Relaxed structures: Fm-3m Ag(110) on P-4m2 AlGaAs2(100) [zincblende (110)]

2 cells of Ag(110) on 1 of AlGaAs2(100), with [001] along [010]; the film is strained by −1.8% and −2.1% in the plane and +2.3% along its normal. The learned potential PET-MAD placed the film on the substrate, for up to three pairs of terminations. DFT then relaxed up to 6 Å on each side of the interface, with the rest of the substrate held and the rest of the film rigid, and the same atoms of each slab alone.

The strained slab of Fm-3m Ag(110) alone (Ag16), relaxed in r2SCAN+rVV10:
16
Lattice="3.9959 0 0 0 5.6719 0 0 0 24" pbc="T T F"
Ag 3.986 2.756 6.9
Ag 3.988 5.593 6.902
Ag 1.99 1.337 8.283
Ag 1.99 4.173 8.284
Ag 3.989 2.752 9.802
Ag 3.989 5.588 9.804
Ag 1.993 1.333 11.259
Ag 1.992 4.168 11.264
Ag 3.991 2.747 12.742
Ag 3.991 5.583 12.742
Ag 1.991 1.331 14.204
Ag 1.991 4.167 14.204
Ag 3.988 2.746 15.72
Ag 3.988 5.582 15.72
Ag 1.987 1.327 17.1
Ag 1.987 4.163 17.1

The interface (Ag16Al6As12Ga6), relaxed in r2SCAN+rVV10:
40
Lattice="3.9959 0 0 0 5.6719 0 0 0 48" pbc="T T F"
As 3.987 1.241 6.732
Al 1.989 2.427 7.389
Ga 0 0.022 8.88
As 1.997 4.26 8.971
As 3.993 1.405 10.946
Al 1.996 2.828 10.972
Ga 0 0 12.957
As 1.998 4.251 12.957
As 0 1.421 14.955
Al 1.998 2.836 14.955
Ga 0 0 16.953
As 1.998 4.251 16.953
As 0 1.421 18.951
Al 1.998 2.836 18.951
Ga 0 0 20.949
As 1.998 4.251 20.949
As 0 1.421 22.947
Al 1.998 2.836 22.947
As 1.989 4.25 24.939
Ga 3.987 5.669 24.958
Al 1.964 2.799 26.903
As 3.966 1.401 26.981
As 2.031 4.155 28.922
Ga 0.006 5.608 28.959
Ag 1.565 2.731 31.002
Ag 1.549 5.66 31.095
Ag 3.574 1.347 32.459
Ag 3.549 4.18 32.478
Ag 1.559 2.748 33.936
Ag 1.564 5.589 33.983
Ag 3.548 1.335 35.427
Ag 3.562 4.157 35.429
Ag 1.553 2.745 36.907
Ag 1.553 5.581 36.907
Ag 3.549 1.329 38.369
Ag 3.549 4.165 38.369
Ag 1.55 2.743 39.885
Ag 1.55 5.579 39.885
Ag 3.545 1.325 41.264
Ag 3.545 4.161 41.264
